Relaxed crystal structures

CaDy2Se4 (P2/m), relaxed in r2SCAN+rVV10:
{"group": "P2/m", "cell": {"a": 7.004, "b": 4.108, "c": 7.132, "beta": 108.11}, "sites": [["Ca", "1a", 0, 0, 0], ["Dy", "1f", 0, 0.5, 0.5], ["Dy", "1g", 0.5, 0, 0.5], ["Se", "2m", 0.2423, 0, 0.7342], ["Se", "2n", 0.2583, 0.5, 0.2568]]}

Ca3Pb4Se7 (R3), relaxed in r2SCAN+rVV10:
{"group": "R3", "cell": {"a": 11.339, "c": 10.485}, "sites": [["Pb", "3a", 0, 0, 0], ["Pb", "9b", 0.4292, 0.1438, 0], ["Ca", "9b", 0.5722, 0.8534, 0.0004], ["Se", "3a", 0, 0, 0.4899], ["Se", "9b", 0.4299, 0.1484, 0.5031], ["Se", "9b", 0.5808, 0.8694, 0.5009]]}

Ca3Pb4S7 (R3), relaxed in r2SCAN+rVV10:
{"group": "R3", "cell": {"a": 10.934, "c": 10.104}, "sites": [["Pb", "3a", 0, 0, 0], ["Pb", "9b", 0.4289, 0.1447, -0.0023], ["Ca", "9b", 0.5718, 0.8534, -0.0013], ["S", "3a", 0, 0, 0.4857], ["S", "9b", 0.4304, 0.1491, 0.5016], ["S", "9b", 0.5835, 0.8728, 0.4997]]}

Ca3Pb4Se7 (R-3m), relaxed in r2SCAN+rVV10:
{"group": "R-3m", "cell": {"a": 4.269, "c": 74.048}, "sites": [["Ca", "3a", 0, 0, 0], ["Ca", "6c", 0, 0, 0.4281], ["Pb", "6c", 0, 0, 0.1422], ["Pb", "6c", 0, 0, 0.2859], ["Se", "6c", 0, 0, 0.0725], ["Se", "6c", 0, 0, 0.2162], ["Se", "6c", 0, 0, 0.3557], ["Se", "3b", 0, 0, 0.5]]}

CaPbSe2 (P4/mmm), relaxed in r2SCAN+rVV10:
{"group": "P4/mmm", "cell": {"a": 4.273, "c": 6.043}, "sites": [["Ca", "1a", 0, 0, 0], ["Pb", "1d", 0.5, 0.5, 0.5], ["Se", "1c", 0.5, 0.5, 0], ["Se", "1b", 0, 0, 0.5]]}

Ca3Pb4S7 (C2/m), relaxed in r2SCAN+rVV10:
{"group": "C2/m", "cell": {"a": 13.805, "b": 4.111, "c": 12.362, "beta": 95.93}, "sites": [["Ca", "2a", 0, 0, 0], ["Ca", "4i", 0.4314, 0, 0.7146], ["Pb", "4i", 0.1443, 0, 0.5732], ["Pb", "4i", 0.2843, 0, 0.1412], ["S", "4i", 0.0648, 0, 0.7884], ["S", "4i", 0.2044, 0, 0.3527], ["S", "4i", 0.3659, 0, 0.9264], ["S", "2d", 0.5, 0, 0.5]]}

BaCa2Pb4S7 (C2/m), relaxed in r2SCAN+rVV10:
{"group": "C2/m", "cell": {"a": 13.876, "b": 4.184, "c": 12.764, "beta": 94.57}, "sites": [["Ba", "2a", 0, 0, 0], ["Ca", "4i", 0.4259, 0, 0.7053], ["Pb", "4i", 0.1409, 0, 0.5738], ["Pb", "4i", 0.2841, 0, 0.1528], ["S", "4i", 0.0583, 0, 0.7689], ["S", "4i", 0.211, 0, 0.351], ["S", "4i", 0.3511, 0, 0.9088], ["S", "2d", 0.5, 0, 0.5]]}

SrCa2Pb4S7 (C2/m), relaxed in r2SCAN+rVV10:
{"group": "C2/m", "cell": {"a": 13.867, "b": 4.149, "c": 12.509, "beta": 95.6}, "sites": [["Sr", "2a", 0, 0, 0], ["Ca", "4i", 0.4292, 0, 0.7106], ["Pb", "4i", 0.1431, 0, 0.5734], ["Pb", "4i", 0.2839, 0, 0.146], ["S", "4i", 0.0628, 0, 0.7795], ["S", "4i", 0.2069, 0, 0.3519], ["S", "4i", 0.3588, 0, 0.9193], ["S", "2d", 0.5, 0, 0.5]]}

Ca3Ge4S7 (R3), relaxed in r2SCAN+rVV10:
{"group": "R3", "cell": {"a": 10.384, "c": 9.92}, "sites": [["Ge", "3a", 0, 0, 0.04], ["Ge", "9b", 0.4493, 0.1553, 0.0211], ["Ca", "9b", 0.5772, 0.8565, 0.0035], ["S", "3a", 0, 0, 0.5132], ["S", "9b", 0.4414, 0.154, 0.5017], ["S", "9b", 0.5576, 0.8532, 0.4844]]}

Sr3Ca3Pb8S14 (Pm), relaxed in r2SCAN+rVV10:
{"group": "Pm", "cell": {"a": 13.922, "b": 4.17, "c": 12.548, "beta": 95.69}, "sites": [["Sr", "1a", 0, 0, 0], ["Sr", "1b", 0.4999, 0.5, 0.0004], ["Sr", "1a", 0.4282, 0, 0.7081], ["Ca", "1a", 0.5708, 0, 0.2863], ["Ca", "1b", 0.9283, 0.5, 0.71], ["Ca", "1b", 0.0697, 0.5, 0.2888], ["Pb", "1a", 0.1393, 0, 0.5705], ["Pb", "1a", 0.856, 0, 0.4248], ["Pb", "1a", 0.2829, 0, 0.1444], ["Pb", "1a", 0.718, 0, 0.8542], ["Pb", "1b", 0.645, 0.5, 0.5695], ["Pb", "1b", 0.356, 0.5, 0.4218], ["Pb", "1b", 0.784, 0.5, 0.1444], ["Pb", "1b", 0.2124, 0.5, 0.8538], ["S", "1a", 0.0618, 0, 0.7795], ["S", "1a", 0.9366, 0, 0.2194], ["S", "1a", 0.2057, 0, 0.352], ["S", "1a", 0.7928, 0, 0.6464], ["S", "1a", 0.3561, 0, 0.9245], ["S", "1a", 0.6412, 0, 0.0788], ["S", "1a", 0.5016, 0, 0.4927], ["S", "1b", 0.5698, 0.5, 0.7828], ["S", "1b", 0.4362, 0.5, 0.2188], ["S", "1b", 0.7057, 0.5, 0.3496], ["S", "1b", 0.2833, 0.5, 0.6438], ["S", "1b", 0.8609, 0.5, 0.9196], ["S", "1b", 0.1406, 0.5, 0.0806], ["S", "1b", -0.0041, 0.5, 0.4976]]}

SrCa2Pb4S7 (I4/mmm), relaxed in r2SCAN+rVV10:
{"group": "I4/mmm", "cell": {"a": 4.165, "c": 41.26}, "sites": [["Sr", "2a", 0, 0, 0], ["Ca", "4e", 0, 0, 0.4292], ["Pb", "4e", 0, 0, 0.1412], ["Pb", "4e", 0, 0, 0.2858], ["S", "4e", 0, 0, 0.0711], ["S", "4e", 0, 0, 0.2155], ["S", "4e", 0, 0, 0.3613], ["S", "2b", 0, 0, 0.5]]}

SrCa2Pb4S7 (P1), relaxed in r2SCAN+rVV10:
{"group": "P1", "cell": {"a": 7.227, "b": 7.2, "c": 7.217, "alpha": 99.6, "beta": 99.78, "gamma": 99.54}, "sites": [["Pb", "1a", 0, 0, 0], ["Pb", "1a", 0.422, 0.7152, 0.8481], ["Pb", "1a", 0.8548, 0.4308, 0.713], ["Pb", "1a", 0.7123, 0.8575, 0.4269], ["Sr", "1a", 0.5699, 0.283, 0.1433], ["Ca", "1a", 0.1428, 0.5746, 0.2806], ["Ca", "1a", 0.2784, 0.1472, 0.5692], ["S", "1a", 0.4803, 0.4958, 0.493], ["S", "1a", 0.9396, 0.2222, 0.3547], ["S", "1a", 0.3453, 0.9286, 0.2227], ["S", "1a", 0.2118, 0.36, 0.9251], ["S", "1a", 0.0802, 0.7928, 0.6263], ["S", "1a", 0.6279, 0.0811, 0.7745], ["S", "1a", 0.7949, 0.6389, 0.0762]]}
